Relaxed surfaces of ReCa9O9 (P4/nmm)

Miller indices refer to the conventional cell with roughly a = 3.4 Å, c = 92.6 Å. A slab's termination, or an adsorbate's site, needn't be the most stable one. Unless it was free, the lattice is the bulk crystal's, which may come from another functional.

A (001) slab with Ca20O20 beyond the crystal's formula (56 Ca, 56 O and 4 Re atoms), relaxed in r2SCAN:
116
Lattice="3.3668 0 0 0 3.3668 0 0 0 153.1745" pbc="T T F"
O 0.842 0.842 7.589
Ca 2.525 2.525 7.567
Ca 0.842 0.842 9.943
O 2.525 2.525 9.932
Ca 2.525 2.525 12.35
O 0.842 0.842 12.352
Ca 0.842 0.842 14.756
O 2.525 2.525 14.754
O 0.842 0.842 17.161
Ca 2.525 2.525 17.162
Ca 0.842 0.842 19.568
O 2.525 2.525 19.567
O 0.842 0.842 21.973
Ca 2.525 2.525 21.973
Ca 0.842 0.842 24.379
O 2.525 2.525 24.379
O 0.842 0.842 26.785
Ca 2.525 2.525 26.785
Ca 0.842 0.842 29.19
O 2.525 2.525 29.19
O 0.842 0.842 31.596
Ca 2.525 2.525 31.596
Ca 0.842 0.842 34.001
O 2.525 2.525 34.001
O 0.842 0.842 36.407
Ca 2.525 2.525 36.407
Ca 0.842 0.842 38.812
O 2.525 2.525 38.812
O 0.842 0.842 41.217
Ca 2.525 2.525 41.217
Ca 0.842 0.842 43.622
O 2.525 2.525 43.622
O 0.842 0.842 46.027
Ca 2.525 2.525 46.027
Ca 0.842 0.842 48.432
O 2.525 2.525 48.432
O 0.842 0.842 50.837
Ca 2.525 2.525 50.837
Ca 0.842 0.842 53.242
O 2.525 2.525 53.242
O 0.842 0.842 55.647
Ca 2.525 2.525 55.647
Ca 0.842 0.842 58.052
O 2.525 2.525 58.052
O 0.842 0.842 60.457
Ca 2.525 2.525 60.457
Ca 0.842 0.842 62.862
O 2.525 2.525 62.862
O 0.842 0.842 65.267
Ca 2.525 2.525 65.267
Ca 0.842 0.842 67.672
O 2.525 2.525 67.672
O 0.842 0.842 70.074
Ca 2.525 2.525 70.072
Ca 0.842 0.842 72.497
O 2.525 2.525 72.452
Re 2.525 2.525 74.617
Re 0.842 0.842 75.746
Re 2.525 2.525 77.428
Re 0.842 0.842 78.557
O 0.842 0.842 80.722
Ca 2.525 2.525 80.677
Ca 0.842 0.842 83.103
O 2.525 2.525 83.101
O 0.842 0.842 85.502
Ca 2.525 2.525 85.502
Ca 0.842 0.842 87.907
O 2.525 2.525 87.907
O 0.842 0.842 90.312
Ca 2.525 2.525 90.312
Ca 0.842 0.842 92.717
O 2.525 2.525 92.717
O 0.842 0.842 95.122
Ca 2.525 2.525 95.122
Ca 0.842 0.842 97.527
O 2.525 2.525 97.527
O 0.842 0.842 99.932
Ca 2.525 2.525 99.932
Ca 0.842 0.842 102.337
O 2.525 2.525 102.337
O 0.842 0.842 104.742
Ca 2.525 2.525 104.742
Ca 0.842 0.842 107.147
O 2.525 2.525 107.147
O 0.842 0.842 109.552
Ca 2.525 2.525 109.552
Ca 0.842 0.842 111.958
O 2.525 2.525 111.958
O 0.842 0.842 114.363
Ca 2.525 2.525 114.363
Ca 0.842 0.842 116.768
O 2.525 2.525 116.768
O 0.842 0.842 119.173
Ca 2.525 2.525 119.173
Ca 0.842 0.842 121.579
O 2.525 2.525 121.579
O 0.842 0.842 123.984
Ca 2.525 2.525 123.984
Ca 0.842 0.842 126.39
O 2.525 2.525 126.39
O 0.842 0.842 128.796
Ca 2.525 2.525 128.795
Ca 0.842 0.842 131.201
O 2.525 2.525 131.202
O 0.842 0.842 133.607
Ca 2.525 2.525 133.607
Ca 0.842 0.842 136.013
O 2.525 2.525 136.013
O 0.842 0.842 138.42
Ca 2.525 2.525 138.418
Ca 0.842 0.842 140.825
O 2.525 2.525 140.822
O 0.842 0.842 143.242
Ca 2.525 2.525 143.231
Ca 0.842 0.842 145.608
O 2.525 2.525 145.585

A (001) slab with Ca22O22 beyond the crystal's formula (58 Ca, 58 O and 4 Re atoms), relaxed in r2SCAN:
120
Lattice="3.3668 0 0 0 3.3668 0 0 0 157.9867" pbc="T T F"
Ca 0.842 0.842 7.597
O 2.525 2.525 7.621
O 0.842 0.842 9.963
Ca 2.525 2.525 9.973
Ca 0.842 0.842 12.379
O 2.525 2.525 12.383
O 0.842 0.842 14.785
Ca 2.525 2.525 14.786
Ca 0.842 0.842 17.191
O 2.525 2.525 17.192
O 0.842 0.842 19.597
Ca 2.525 2.525 19.597
Ca 0.842 0.842 22.002
O 2.525 2.525 22.003
O 0.842 0.842 24.408
Ca 2.525 2.525 24.408
Ca 0.842 0.842 26.813
O 2.525 2.525 26.814
O 0.842 0.842 29.219
Ca 2.525 2.525 29.219
Ca 0.842 0.842 31.624
O 2.525 2.525 31.624
O 0.842 0.842 34.029
Ca 2.525 2.525 34.029
Ca 0.842 0.842 36.434
O 2.525 2.525 36.434
O 0.842 0.842 38.839
Ca 2.525 2.525 38.839
Ca 0.842 0.842 41.243
O 2.525 2.525 41.243
O 0.842 0.842 43.648
Ca 2.525 2.525 43.648
Ca 0.842 0.842 46.052
O 2.525 2.525 46.052
O 0.842 0.842 48.456
Ca 2.525 2.525 48.456
Ca 0.842 0.842 50.86
O 2.525 2.525 50.86
O 0.842 0.842 53.264
Ca 2.525 2.525 53.264
Ca 0.842 0.842 55.667
O 2.525 2.525 55.668
O 0.842 0.842 58.071
Ca 2.525 2.525 58.071
Ca 0.842 0.842 60.474
O 2.525 2.525 60.474
O 0.842 0.842 62.877
Ca 2.525 2.525 62.877
Ca 0.842 0.842 65.28
O 2.525 2.525 65.28
O 0.842 0.842 67.683
Ca 2.525 2.525 67.683
Ca 0.842 0.842 70.086
O 2.525 2.525 70.086
O 0.842 0.842 72.485
Ca 2.525 2.525 72.483
Ca 0.842 0.842 74.907
O 2.525 2.525 74.861
Re 2.525 2.525 77.025
Re 0.842 0.842 78.153
Re 2.525 2.525 79.834
Re 0.842 0.842 80.962
O 0.842 0.842 83.126
Ca 2.525 2.525 83.08
Ca 0.842 0.842 85.504
O 2.525 2.525 85.502
O 0.842 0.842 87.901
Ca 2.525 2.525 87.901
Ca 0.842 0.842 90.304
O 2.525 2.525 90.304
O 0.842 0.842 92.706
Ca 2.525 2.525 92.707
Ca 0.842 0.842 95.11
O 2.525 2.525 95.109
O 0.842 0.842 97.512
Ca 2.525 2.525 97.513
Ca 0.842 0.842 99.916
O 2.525 2.525 99.916
O 0.842 0.842 102.319
Ca 2.525 2.525 102.319
Ca 0.842 0.842 104.723
O 2.525 2.525 104.723
O 0.842 0.842 107.127
Ca 2.525 2.525 107.127
Ca 0.842 0.842 109.531
O 2.525 2.525 109.531
O 0.842 0.842 111.935
Ca 2.525 2.525 111.935
Ca 0.842 0.842 114.339
O 2.525 2.525 114.339
O 0.842 0.842 116.743
Ca 2.525 2.525 116.743
Ca 0.842 0.842 119.148
O 2.525 2.525 119.148
O 0.842 0.842 121.553
Ca 2.525 2.525 121.553
Ca 0.842 0.842 123.958
O 2.525 2.525 123.957
O 0.842 0.842 126.362
Ca 2.525 2.525 126.363
Ca 0.842 0.842 128.768
O 2.525 2.525 128.768
O 0.842 0.842 131.173
Ca 2.525 2.525 131.173
Ca 0.842 0.842 133.579
O 2.525 2.525 133.578
O 0.842 0.842 135.984
Ca 2.525 2.525 135.984
Ca 0.842 0.842 138.39
O 2.525 2.525 138.39
O 0.842 0.842 140.795
Ca 2.525 2.525 140.796
Ca 0.842 0.842 143.201
O 2.525 2.525 143.202
O 0.842 0.842 145.604
Ca 2.525 2.525 145.607
Ca 0.842 0.842 148.014
O 2.525 2.525 148.024
O 0.842 0.842 150.366
Ca 2.525 2.525 150.389

A (001) slab with Ca24O24 beyond the crystal's formula (60 Ca, 60 O and 4 Re atoms), relaxed in r2SCAN:
124
Lattice="3.3668 0 0 0 3.3668 0 0 0 162.7987" pbc="T T F"
O 0.842 0.842 7.598
Ca 2.525 2.525 7.576
O 2.525 2.525 9.941
Ca 0.842 0.842 9.951
O 0.842 0.842 12.361
Ca 2.525 2.525 12.357
Ca 0.842 0.842 14.763
O 2.525 2.525 14.762
O 0.842 0.842 17.169
Ca 2.525 2.525 17.169
Ca 0.842 0.842 19.574
O 2.525 2.525 19.574
O 0.842 0.842 21.98
Ca 2.525 2.525 21.98
Ca 0.842 0.842 24.385
O 2.525 2.525 24.385
O 0.842 0.842 26.79
Ca 2.525 2.525 26.791
Ca 0.842 0.842 29.196
O 2.525 2.525 29.196
O 0.842 0.842 31.601
Ca 2.525 2.525 31.601
Ca 0.842 0.842 34.006
O 2.525 2.525 34.006
O 0.842 0.842 36.411
Ca 2.525 2.525 36.411
Ca 0.842 0.842 38.816
O 2.525 2.525 38.816
O 0.842 0.842 41.22
Ca 2.525 2.525 41.221
Ca 0.842 0.842 43.626
O 2.525 2.525 43.625
O 0.842 0.842 46.03
Ca 2.525 2.525 46.03
Ca 0.842 0.842 48.435
O 2.525 2.525 48.435
O 0.842 0.842 50.84
Ca 2.525 2.525 50.84
Ca 0.842 0.842 53.245
O 2.525 2.525 53.245
O 0.842 0.842 55.649
Ca 2.525 2.525 55.65
Ca 0.842 0.842 58.055
O 2.525 2.525 58.054
O 0.842 0.842 60.459
Ca 2.525 2.525 60.459
Ca 0.842 0.842 62.864
O 2.525 2.525 62.864
O 0.842 0.842 65.269
Ca 2.525 2.525 65.269
Ca 0.842 0.842 67.674
O 2.525 2.525 67.674
O 0.842 0.842 70.078
Ca 2.525 2.525 70.079
Ca 0.842 0.842 72.484
O 2.525 2.525 72.484
O 0.842 0.842 74.885
Ca 2.525 2.525 74.883
Ca 0.842 0.842 77.31
O 2.525 2.525 77.264
Re 2.525 2.525 79.43
Re 0.842 0.842 80.558
Re 2.525 2.525 82.24
Re 0.842 0.842 83.369
O 0.842 0.842 85.535
Ca 2.525 2.525 85.489
Ca 0.842 0.842 87.915
O 2.525 2.525 87.914
O 0.842 0.842 90.315
Ca 2.525 2.525 90.315
Ca 0.842 0.842 92.72
O 2.525 2.525 92.72
O 0.842 0.842 95.125
Ca 2.525 2.525 95.125
Ca 0.842 0.842 97.53
O 2.525 2.525 97.53
O 0.842 0.842 99.935
Ca 2.525 2.525 99.935
Ca 0.842 0.842 102.339
O 2.525 2.525 102.34
O 0.842 0.842 104.744
Ca 2.525 2.525 104.744
Ca 0.842 0.842 107.149
O 2.525 2.525 107.149
O 0.842 0.842 109.554
Ca 2.525 2.525 109.554
Ca 0.842 0.842 111.959
O 2.525 2.525 111.959
O 0.842 0.842 114.364
Ca 2.525 2.525 114.364
Ca 0.842 0.842 116.768
O 2.525 2.525 116.769
O 0.842 0.842 119.173
Ca 2.525 2.525 119.173
Ca 0.842 0.842 121.578
O 2.525 2.525 121.578
O 0.842 0.842 123.983
Ca 2.525 2.525 123.983
Ca 0.842 0.842 126.388
O 2.525 2.525 126.388
O 0.842 0.842 128.793
Ca 2.525 2.525 128.793
Ca 0.842 0.842 131.198
O 2.525 2.525 131.198
O 0.842 0.842 133.603
Ca 2.525 2.525 133.603
Ca 0.842 0.842 136.008
O 2.525 2.525 136.008
O 0.842 0.842 138.414
Ca 2.525 2.525 138.413
Ca 0.842 0.842 140.819
O 2.525 2.525 140.819
O 0.842 0.842 143.225
Ca 2.525 2.525 143.224
Ca 0.842 0.842 145.63
O 2.525 2.525 145.63
O 0.842 0.842 148.036
Ca 2.525 2.525 148.035
Ca 0.842 0.842 150.442
O 2.525 2.525 150.438
Ca 2.525 2.525 152.848
O 0.842 0.842 152.858
Ca 0.842 0.842 155.223
O 2.525 2.525 155.2

A (001) slab (36 Ca, 36 O and 4 Re atoms), relaxed in r2SCAN:
76
Lattice="3.3668 0 0 0 3.3668 0 0 0 105.0436" pbc="T T F"
O 0.842 0.842 7.609
Ca 2.525 2.525 7.585
O 2.525 2.525 9.947
Ca 0.842 0.842 9.957
O 0.842 0.842 12.367
Ca 2.525 2.525 12.363
Ca 0.842 0.842 14.769
O 2.525 2.525 14.769
O 0.842 0.842 17.176
Ca 2.525 2.525 17.175
Ca 0.842 0.842 19.58
O 2.525 2.525 19.58
O 0.842 0.842 21.984
Ca 2.525 2.525 21.984
Ca 0.842 0.842 24.388
O 2.525 2.525 24.388
O 0.842 0.842 26.792
Ca 2.525 2.525 26.792
Ca 0.842 0.842 29.195
O 2.525 2.525 29.195
O 0.842 0.842 31.598
Ca 2.525 2.525 31.598
Ca 0.842 0.842 34.001
O 2.525 2.525 34.001
O 0.842 0.842 36.404
Ca 2.525 2.525 36.404
Ca 0.842 0.842 38.807
O 2.525 2.525 38.807
O 0.842 0.842 41.21
Ca 2.525 2.525 41.21
Ca 0.842 0.842 43.613
O 2.525 2.525 43.613
O 0.842 0.842 46.012
Ca 2.525 2.525 46.01
Ca 0.842 0.842 48.435
O 2.525 2.525 48.388
Re 2.525 2.525 50.552
Re 0.842 0.842 51.681
Re 2.525 2.525 53.362
Re 0.842 0.842 54.491
Ca 2.525 2.525 56.609
O 0.842 0.842 56.656
Ca 0.842 0.842 59.033
O 2.525 2.525 59.032
O 0.842 0.842 61.431
Ca 2.525 2.525 61.431
Ca 0.842 0.842 63.834
O 2.525 2.525 63.834
O 0.842 0.842 66.236
Ca 2.525 2.525 66.237
Ca 0.842 0.842 68.64
O 2.525 2.525 68.639
O 0.842 0.842 71.042
Ca 2.525 2.525 71.042
Ca 0.842 0.842 73.445
O 2.525 2.525 73.445
O 0.842 0.842 75.848
Ca 2.525 2.525 75.849
Ca 0.842 0.842 78.252
O 2.525 2.525 78.252
O 0.842 0.842 80.655
Ca 2.525 2.525 80.656
Ca 0.842 0.842 83.06
O 2.525 2.525 83.059
O 0.842 0.842 85.464
Ca 2.525 2.525 85.464
Ca 0.842 0.842 87.869
O 2.525 2.525 87.868
O 0.842 0.842 90.274
Ca 2.525 2.525 90.274
Ca 0.842 0.842 92.681
O 2.525 2.525 92.677
O 0.842 0.842 95.097
Ca 2.525 2.525 95.087
O 2.525 2.525 97.435
Ca 0.842 0.842 97.459

A (001) slab with Ca26O26 beyond the crystal's formula (62 Ca, 62 O and 4 Re atoms), relaxed in r2SCAN:
128
Lattice="3.3668 0 0 0 3.3668 0 0 0 167.6106" pbc="T T F"
Ca 0.842 0.842 7.541
O 2.525 2.525 7.563
O 0.842 0.842 9.906
Ca 2.525 2.525 9.916
Ca 0.842 0.842 12.322
O 2.525 2.525 12.324
O 0.842 0.842 14.726
Ca 2.525 2.525 14.727
Ca 0.842 0.842 17.132
O 2.525 2.525 17.132
O 0.842 0.842 19.537
Ca 2.525 2.525 19.537
Ca 0.842 0.842 21.943
O 2.525 2.525 21.942
O 0.842 0.842 24.348
Ca 2.525 2.525 24.348
Ca 0.842 0.842 26.754
O 2.525 2.525 26.753
O 0.842 0.842 29.159
Ca 2.525 2.525 29.16
Ca 0.842 0.842 31.566
O 2.525 2.525 31.565
O 0.842 0.842 33.971
Ca 2.525 2.525 33.972
Ca 0.842 0.842 36.378
O 2.525 2.525 36.377
O 0.842 0.842 38.783
Ca 2.525 2.525 38.784
Ca 0.842 0.842 41.19
O 2.525 2.525 41.189
O 0.842 0.842 43.596
Ca 2.525 2.525 43.596
Ca 0.842 0.842 46.002
O 2.525 2.525 46.002
O 0.842 0.842 48.408
Ca 2.525 2.525 48.408
Ca 0.842 0.842 50.815
O 2.525 2.525 50.815
O 0.842 0.842 53.221
Ca 2.525 2.525 53.221
Ca 0.842 0.842 55.628
O 2.525 2.525 55.627
O 0.842 0.842 58.034
Ca 2.525 2.525 58.034
Ca 0.842 0.842 60.441
O 2.525 2.525 60.441
O 0.842 0.842 62.847
Ca 2.525 2.525 62.848
Ca 0.842 0.842 65.254
O 2.525 2.525 65.254
O 0.842 0.842 67.661
Ca 2.525 2.525 67.662
Ca 0.842 0.842 70.069
O 2.525 2.525 70.069
O 0.842 0.842 72.476
Ca 2.525 2.525 72.476
Ca 0.842 0.842 74.883
O 2.525 2.525 74.884
O 0.842 0.842 77.287
Ca 2.525 2.525 77.286
Ca 0.842 0.842 79.715
O 2.525 2.525 79.669
Re 2.525 2.525 81.835
Re 0.842 0.842 82.964
Re 2.525 2.525 84.646
Re 0.842 0.842 85.776
O 0.842 0.842 87.941
Ca 2.525 2.525 87.896
Ca 0.842 0.842 90.325
O 2.525 2.525 90.323
O 0.842 0.842 92.727
Ca 2.525 2.525 92.727
Ca 0.842 0.842 95.135
O 2.525 2.525 95.135
O 0.842 0.842 97.542
Ca 2.525 2.525 97.542
Ca 0.842 0.842 99.949
O 2.525 2.525 99.949
O 0.842 0.842 102.356
Ca 2.525 2.525 102.356
Ca 0.842 0.842 104.763
O 2.525 2.525 104.763
O 0.842 0.842 107.17
Ca 2.525 2.525 107.17
Ca 0.842 0.842 109.577
O 2.525 2.525 109.577
O 0.842 0.842 111.983
Ca 2.525 2.525 111.983
Ca 0.842 0.842 114.389
O 2.525 2.525 114.39
O 0.842 0.842 116.796
Ca 2.525 2.525 116.796
Ca 0.842 0.842 119.202
O 2.525 2.525 119.202
O 0.842 0.842 121.609
Ca 2.525 2.525 121.608
Ca 0.842 0.842 124.015
O 2.525 2.525 124.015
O 0.842 0.842 126.421
Ca 2.525 2.525 126.421
Ca 0.842 0.842 128.827
O 2.525 2.525 128.827
O 0.842 0.842 131.233
Ca 2.525 2.525 131.233
Ca 0.842 0.842 133.639
O 2.525 2.525 133.639
O 0.842 0.842 136.045
Ca 2.525 2.525 136.045
Ca 0.842 0.842 138.451
O 2.525 2.525 138.451
O 0.842 0.842 140.857
Ca 2.525 2.525 140.857
Ca 0.842 0.842 143.262
O 2.525 2.525 143.263
O 0.842 0.842 145.668
Ca 2.525 2.525 145.668
Ca 0.842 0.842 148.073
O 2.525 2.525 148.074
O 0.842 0.842 150.479
Ca 2.525 2.525 150.479
Ca 0.842 0.842 152.883
O 2.525 2.525 152.885
O 0.842 0.842 155.286
Ca 2.525 2.525 155.289
Ca 0.842 0.842 157.694
O 2.525 2.525 157.705
O 0.842 0.842 160.047
Ca 2.525 2.525 160.07

A (001) slab with Ca28O28 beyond the crystal's formula (64 Ca, 64 O and 4 Re atoms), relaxed in r2SCAN:
132
Lattice="3.3668 0 0 0 3.3668 0 0 0 172.4222" pbc="T T F"
O 0.842 0.842 7.597
Ca 2.525 2.525 7.572
Ca 0.842 0.842 9.948
O 2.525 2.525 9.938
O 0.842 0.842 12.36
Ca 2.525 2.525 12.356
Ca 0.842 0.842 14.763
O 2.525 2.525 14.763
O 0.842 0.842 17.171
Ca 2.525 2.525 17.169
Ca 0.842 0.842 19.576
O 2.525 2.525 19.577
O 0.842 0.842 21.983
Ca 2.525 2.525 21.981
Ca 0.842 0.842 24.387
O 2.525 2.525 24.388
O 0.842 0.842 26.794
Ca 2.525 2.525 26.792
Ca 0.842 0.842 29.197
O 2.525 2.525 29.199
O 0.842 0.842 31.604
Ca 2.525 2.525 31.603
Ca 0.842 0.842 34.008
O 2.525 2.525 34.009
O 0.842 0.842 36.414
Ca 2.525 2.525 36.413
Ca 0.842 0.842 38.817
O 2.525 2.525 38.819
O 0.842 0.842 41.224
Ca 2.525 2.525 41.222
Ca 0.842 0.842 43.627
O 2.525 2.525 43.629
O 0.842 0.842 46.033
Ca 2.525 2.525 46.032
Ca 0.842 0.842 48.436
O 2.525 2.525 48.438
O 0.842 0.842 50.842
Ca 2.525 2.525 50.841
Ca 0.842 0.842 53.245
O 2.525 2.525 53.247
Ca 2.525 2.525 55.65
O 0.842 0.842 55.652
Ca 0.842 0.842 58.054
O 2.525 2.525 58.056
O 0.842 0.842 60.461
Ca 2.525 2.525 60.459
Ca 0.842 0.842 62.864
O 2.525 2.525 62.865
O 0.842 0.842 65.27
Ca 2.525 2.525 65.268
Ca 0.842 0.842 67.673
O 2.525 2.525 67.675
O 0.842 0.842 70.08
Ca 2.525 2.525 70.078
Ca 0.842 0.842 72.483
O 2.525 2.525 72.485
O 0.842 0.842 74.889
Ca 2.525 2.525 74.888
Ca 0.842 0.842 77.293
O 2.525 2.525 77.295
O 0.842 0.842 79.697
Ca 2.525 2.525 79.694
Ca 0.842 0.842 82.121
O 2.525 2.525 82.075
Re 2.525 2.525 84.241
Re 0.842 0.842 85.37
Re 2.525 2.525 87.052
Re 0.842 0.842 88.181
O 0.842 0.842 90.347
Ca 2.525 2.525 90.301
Ca 0.842 0.842 92.729
O 2.525 2.525 92.726
O 0.842 0.842 95.127
Ca 2.525 2.525 95.129
Ca 0.842 0.842 97.534
O 2.525 2.525 97.533
O 0.842 0.842 99.938
Ca 2.525 2.525 99.939
Ca 0.842 0.842 102.344
O 2.525 2.525 102.343
O 0.842 0.842 104.747
Ca 2.525 2.525 104.749
Ca 0.842 0.842 107.154
O 2.525 2.525 107.152
O 0.842 0.842 109.557
Ca 2.525 2.525 109.559
Ca 0.842 0.842 111.963
O 2.525 2.525 111.962
O 0.842 0.842 114.366
Ca 2.525 2.525 114.368
Ca 0.842 0.842 116.772
O 2.525 2.525 116.771
O 0.842 0.842 119.175
Ca 2.525 2.525 119.177
Ca 0.842 0.842 121.581
O 2.525 2.525 121.58
O 0.842 0.842 123.984
Ca 2.525 2.525 123.986
Ca 0.842 0.842 126.391
O 2.525 2.525 126.389
O 0.842 0.842 128.793
Ca 2.525 2.525 128.795
Ca 0.842 0.842 131.2
O 2.525 2.525 131.198
O 0.842 0.842 133.603
Ca 2.525 2.525 133.605
Ca 0.842 0.842 136.01
O 2.525 2.525 136.008
O 0.842 0.842 138.413
Ca 2.525 2.525 138.415
Ca 0.842 0.842 140.82
O 2.525 2.525 140.818
O 0.842 0.842 143.223
Ca 2.525 2.525 143.225
Ca 0.842 0.842 145.63
O 2.525 2.525 145.628
O 0.842 0.842 148.034
Ca 2.525 2.525 148.036
Ca 0.842 0.842 150.441
O 2.525 2.525 150.44
O 0.842 0.842 152.845
Ca 2.525 2.525 152.847
Ca 0.842 0.842 155.253
O 2.525 2.525 155.251
O 0.842 0.842 157.659
Ca 2.525 2.525 157.659
Ca 0.842 0.842 160.066
O 2.525 2.525 160.062
O 0.842 0.842 162.484
Ca 2.525 2.525 162.475
Ca 0.842 0.842 164.85
O 2.525 2.525 164.825

A (001) slab with Ca30O30 beyond the crystal's formula (66 Ca, 66 O and 4 Re atoms), relaxed in r2SCAN:
136
Lattice="3.3668 0 0 0 3.3668 0 0 0 177.2336" pbc="T T F"
Ca 0.842 0.842 7.523
O 2.525 2.525 7.546
O 0.842 0.842 9.889
Ca 2.525 2.525 9.899
Ca 0.842 0.842 12.306
O 2.525 2.525 12.309
O 0.842 0.842 14.711
Ca 2.525 2.525 14.712
Ca 0.842 0.842 17.118
O 2.525 2.525 17.118
O 0.842 0.842 19.525
Ca 2.525 2.525 19.525
Ca 0.842 0.842 21.931
O 2.525 2.525 21.931
O 0.842 0.842 24.337
Ca 2.525 2.525 24.338
Ca 0.842 0.842 26.744
O 2.525 2.525 26.744
O 0.842 0.842 29.151
Ca 2.525 2.525 29.151
Ca 0.842 0.842 31.557
O 2.525 2.525 31.557
O 0.842 0.842 33.964
Ca 2.525 2.525 33.964
Ca 0.842 0.842 36.371
O 2.525 2.525 36.37
O 0.842 0.842 38.777
Ca 2.525 2.525 38.777
Ca 0.842 0.842 41.184
O 2.525 2.525 41.184
O 0.842 0.842 43.59
Ca 2.525 2.525 43.591
Ca 0.842 0.842 45.997
O 2.525 2.525 45.997
O 0.842 0.842 48.404
Ca 2.525 2.525 48.404
Ca 0.842 0.842 50.811
O 2.525 2.525 50.81
O 0.842 0.842 53.217
Ca 2.525 2.525 53.217
Ca 0.842 0.842 55.624
O 2.525 2.525 55.624
O 0.842 0.842 58.03
Ca 2.525 2.525 58.031
Ca 0.842 0.842 60.437
O 2.525 2.525 60.437
O 0.842 0.842 62.844
Ca 2.525 2.525 62.844
Ca 0.842 0.842 65.251
O 2.525 2.525 65.251
O 0.842 0.842 67.658
Ca 2.525 2.525 67.658
Ca 0.842 0.842 70.065
O 2.525 2.525 70.065
O 0.842 0.842 72.472
Ca 2.525 2.525 72.472
Ca 0.842 0.842 74.879
O 2.525 2.525 74.879
O 0.842 0.842 77.286
Ca 2.525 2.525 77.287
Ca 0.842 0.842 79.694
O 2.525 2.525 79.694
O 0.842 0.842 82.098
Ca 2.525 2.525 82.096
Ca 0.842 0.842 84.526
O 2.525 2.525 84.479
Re 2.525 2.525 86.647
Re 0.842 0.842 87.776
Re 2.525 2.525 89.458
Re 0.842 0.842 90.587
Ca 2.525 2.525 92.708
O 0.842 0.842 92.754
Ca 0.842 0.842 95.137
O 2.525 2.525 95.136
O 0.842 0.842 97.54
Ca 2.525 2.525 97.539
Ca 0.842 0.842 99.947
O 2.525 2.525 99.947
O 0.842 0.842 102.354
Ca 2.525 2.525 102.354
Ca 0.842 0.842 104.761
O 2.525 2.525 104.762
O 0.842 0.842 107.169
Ca 2.525 2.525 107.168
Ca 0.842 0.842 109.575
O 2.525 2.525 109.576
O 0.842 0.842 111.983
Ca 2.525 2.525 111.982
Ca 0.842 0.842 114.389
O 2.525 2.525 114.39
O 0.842 0.842 116.797
Ca 2.525 2.525 116.796
Ca 0.842 0.842 119.203
O 2.525 2.525 119.203
O 0.842 0.842 121.61
Ca 2.525 2.525 121.61
Ca 0.842 0.842 124.016
O 2.525 2.525 124.017
O 0.842 0.842 126.423
Ca 2.525 2.525 126.423
Ca 0.842 0.842 128.83
O 2.525 2.525 128.83
O 0.842 0.842 131.237
Ca 2.525 2.525 131.236
Ca 0.842 0.842 133.643
O 2.525 2.525 133.643
O 0.842 0.842 136.05
Ca 2.525 2.525 136.05
Ca 0.842 0.842 138.456
O 2.525 2.525 138.457
O 0.842 0.842 140.863
Ca 2.525 2.525 140.863
Ca 0.842 0.842 143.27
O 2.525 2.525 143.27
O 0.842 0.842 145.676
Ca 2.525 2.525 145.676
Ca 0.842 0.842 148.083
O 2.525 2.525 148.083
O 0.842 0.842 150.49
Ca 2.525 2.525 150.489
Ca 0.842 0.842 152.896
O 2.525 2.525 152.896
O 0.842 0.842 155.303
Ca 2.525 2.525 155.302
Ca 0.842 0.842 157.709
O 2.525 2.525 157.709
O 0.842 0.842 160.115
Ca 2.525 2.525 160.115
Ca 0.842 0.842 162.521
O 2.525 2.525 162.523
O 0.842 0.842 164.925
Ca 2.525 2.525 164.928
Ca 0.842 0.842 167.335
O 2.525 2.525 167.345
O 0.842 0.842 169.688
Ca 2.525 2.525 169.71
